Relaxed crystal structures

Y2Te7 (Cmcm), relaxed in rev-vdW-DF2:
{"group": "Cmcm", "cell": {"a": 4.312, "b": 59.077, "c": 4.311}, "sites": [["Y", "4c", 0, 0.0732, 0.25], ["Y", "4c", 0, 0.3575, 0.25], ["Te", "4c", 0, 0.969, 0.25], ["Te", "4c", 0, 0.531, 0.25], ["Te", "4c", 0, 0.4113, 0.25], ["Te", "4c", 0, 0.127, 0.25], ["Te", "4c", 0, 0.815, 0.25], ["Te", "4c", 0, 0.685, 0.25], ["Te", "4c", 0, 0.2539, 0.25]]}

Sr2Te5F2 (Cmcm), relaxed in rev-vdW-DF2:
{"group": "Cmcm", "cell": {"a": 4.342, "b": 53.312, "c": 4.433}, "sites": [["Sr", "4c", 0, 0.0827, 0.25], ["Sr", "4c", 0, 0.3686, 0.25], ["Te", "4c", 0, 0.966, 0.25], ["Te", "4c", 0, 0.5338, 0.25], ["F", "4c", 0, 0.8932, 0.25], ["F", "4c", 0, 0.6072, 0.25], ["Te", "4c", 0, 0.8196, 0.25], ["Te", "4c", 0, 0.68, 0.25], ["Te", "4c", 0, 0.2504, 0.25]]}

La2O2Te5 (Cmcm), relaxed in rev-vdW-DF2:
{"group": "Cmcm", "cell": {"a": 4.34, "b": 52.989, "c": 4.32}, "sites": [["La", "4c", 0, 0.0856, 0.25], ["La", "4c", 0, 0.3721, 0.25], ["Te", "4c", 0, 0.9659, 0.25], ["Te", "4c", 0, 0.5343, 0.25], ["O", "4c", 0, 0.8933, 0.25], ["O", "4c", 0, 0.6067, 0.25], ["Te", "4c", 0, 0.8207, 0.25], ["Te", "4c", 0, 0.6794, 0.25], ["Te", "4c", 0, 0.2539, 0.25]]}

Ac2O2Te5 (Cmcm), relaxed in rev-vdW-DF2:
{"group": "Cmcm", "cell": {"a": 4.366, "b": 54.418, "c": 4.409}, "sites": [["Ac", "4c", 0, 0.0849, 0.25], ["Ac", "4c", 0, 0.3703, 0.25], ["Te", "4c", 0, 0.9667, 0.25], ["Te", "4c", 0, 0.5332, 0.25], ["O", "4c", 0, 0.8928, 0.25], ["O", "4c", 0, 0.6074, 0.25], ["Te", "4c", 0, 0.8185, 0.25], ["Te", "4c", 0, 0.6814, 0.25], ["Te", "4c", 0, 0.2503, 0.25]]}

Sr2Te5Cl2 (Cmcm), relaxed in rev-vdW-DF2:
{"group": "Cmcm", "cell": {"a": 4.355, "b": 58.534, "c": 4.333}, "sites": [["Sr", "4c", 0, 0.0754, 0.25], ["Sr", "4c", 0, 0.3587, 0.25], ["Te", "4c", 0, 0.969, 0.25], ["Te", "4c", 0, 0.5312, 0.25], ["Cl", "4c", 0, 0.4097, 0.25], ["Cl", "4c", 0, 0.1264, 0.25], ["Te", "4c", 0, 0.8144, 0.25], ["Te", "4c", 0, 0.6857, 0.25], ["Te", "4c", 0, 0.2534, 0.25]]}

Ca2Te5Cl2 (Cmcm), relaxed in rev-vdW-DF2:
{"group": "Cmcm", "cell": {"a": 4.33, "b": 56.428, "c": 4.298}, "sites": [["Ca", "4c", 0, 0.0757, 0.25], ["Ca", "4c", 0, 0.3604, 0.25], ["Te", "4c", 0, 0.9678, 0.25], ["Te", "4c", 0, 0.5324, 0.25], ["Cl", "4c", 0, 0.4094, 0.25], ["Cl", "4c", 0, 0.1247, 0.25], ["Te", "4c", 0, 0.8169, 0.25], ["Te", "4c", 0, 0.6832, 0.25], ["Te", "4c", 0, 0.2537, 0.25]]}

Sr2Te5Br2 (Cmcm), relaxed in rev-vdW-DF2:
{"group": "Cmcm", "cell": {"a": 4.397, "b": 59.91, "c": 4.354}, "sites": [["Sr", "4c", 0, 0.0737, 0.25], ["Sr", "4c", 0, 0.3561, 0.25], ["Te", "4c", 0, 0.9697, 0.25], ["Te", "4c", 0, 0.5305, 0.25], ["Br", "4c", 0, 0.41, 0.25], ["Br", "4c", 0, 0.1273, 0.25], ["Te", "4c", 0, 0.8129, 0.25], ["Te", "4c", 0, 0.6872, 0.25], ["Te", "4c", 0, 0.2529, 0.25]]}

Sr2Te5Cl2 (Cmcm), relaxed in r2SCAN+rVV10:
{"group": "Cmcm", "cell": {"a": 4.32, "b": 59.021, "c": 4.347}, "sites": [["Sr", "4c", 0, 0.0754, 0.25], ["Sr", "4c", 0, 0.359, 0.25], ["Te", "4c", 0, 0.9686, 0.25], ["Te", "4c", 0, 0.5315, 0.25], ["Cl", "4c", 0, 0.4096, 0.25], ["Cl", "4c", 0, 0.1259, 0.25], ["Te", "4c", 0, 0.815, 0.25], ["Te", "4c", 0, 0.685, 0.25], ["Te", "4c", 0, 0.2502, 0.25]]}

Sr2Te5Cl2 (P-4m2), relaxed in rev-vdW-DF2:
{"group": "P-4m2", "cell": {"a": 4.437, "c": 14.808}, "sites": [["Sr", "2g", 0, 0.5, 0.1293], ["Cl", "2g", 0, 0.5, 0.9293], ["Te", "2e", 0, 0, 0.303], ["Te", "2f", 0.5, 0.5, 0.2984], ["Te", "1d", 0, 0, 0.5]]}

Sr2Te5Cl2 (P21/c), relaxed in rev-vdW-DF2:
{"group": "P2_1/c", "cell": {"a": 29.216, "b": 4.377, "c": 8.72, "beta": 94.32}, "sites": [["Sr", "4e", 0.0875, 0.7359, 0.1475], ["Sr", "4e", 0.2202, 0.2497, 0.4311], ["Cl", "4e", 0.1142, 0.2473, 0.404], ["Cl", "4e", 0.187, 0.7496, 0.1727], ["Te", "4e", 0.0001, 0.2312, 0.1245], ["Te", "4e", 0.307, 0.25, 0.203], ["Te", "4e", 0.3067, 0.7499, 0.453], ["Te", "4e", 0.4452, 0.75, 0.2363], ["Te", "4e", 0.4274, 0.25, 0.4821]]}
